Crystal record: Mg3Y3LuCo2 (Pm)

This crystal was built from Mg3Y4Co2 (P2/m; itself a constructed crystal) by replacing 25% of the Y by Lu in an ordered pattern.

Structure relaxed by r2SCAN in our DFT code. Relaxed separately: the hybrid HSE06 (our DFT code), PBEsol (our DFT code) and the machine-learned potential PET-OMat-S.

Computing times, on virtual CPUs of a shared AMD EPYC server
Method | k-points | One run
r2SCAN (our DFT code) | 4×8×4 | 2.2 min on 1 CPU
r2SCAN (VASP) | 4×8×4 | not given
PBEsol (our DFT code) | 4×8×4 | 77 s on 1 CPU
r2SCAN (our DFT code, second run) | 4×8×4 | 2.2 min on 2 CPUs
OFR2 (VASP) | 4×8×4 | not given
HSE06 (our DFT code) | 4×8×4 | 2.5 min on 4 CPUs
PET-OMat-S | n/a | under 1 s on 1 CPU
One run is the wall time to compute the 9-atom cell from scratch, at fixed geometry with those k-points, plus any analysis of its bands, orbitals and charges, which differs between methods.

The properties listed below are for a state with no moment on Co. HSE06 tends to make a metal's bands too wide and its moments too large, so a GGA is often nearer to measurement. The density of states is a broadened average over interpolated bands, and can be 20% or more from the value at the Fermi level itself.

Formation energy (eV/atom): r2SCAN gives −0.098, HSE06 gives −0.042, PBEsol gives −0.155, PET-OMat-S gives −0.177
Volume per atom (Å³): r2SCAN gives 23.48, HSE06 gives 23.64, PBEsol gives 22.67, PET-OMat-S gives 23.54
Bulk modulus (GPa): PET-OMat-S gives 47
Density of states within 0.4 eV of E_F (states/eV per atom): r2SCAN gives 0.83, HSE06 gives 0.56, PBEsol gives 0.91

It has no band gap in r2SCAN, and the states at the Fermi level are mainly Y d and Co d. It has none in HSE06 either.

At 0 K, PET-OMat-S finds no imaginary vibration in a supercell of 18 atoms.

The crystal is monoclinic (Pm). Its primitive cell in fractional coordinates:
a, b, c = 7.507, 3.67, 8.173 Å; α, β, γ = 90°, 110.22°, 90°
Mg 0.9996 0.5 0.9936
Mg 0.2875 0.5 0.5014
Mg 0.7173 0.5 0.5073
Co 0.354 0.5 0.8968
Co 0.64 0.5 0.1002
Lu 0.1071 0 0.7314
Y 0.8975 0 0.2691
Y 0.3963 0 0.1828
Y 0.6008 0 0.8174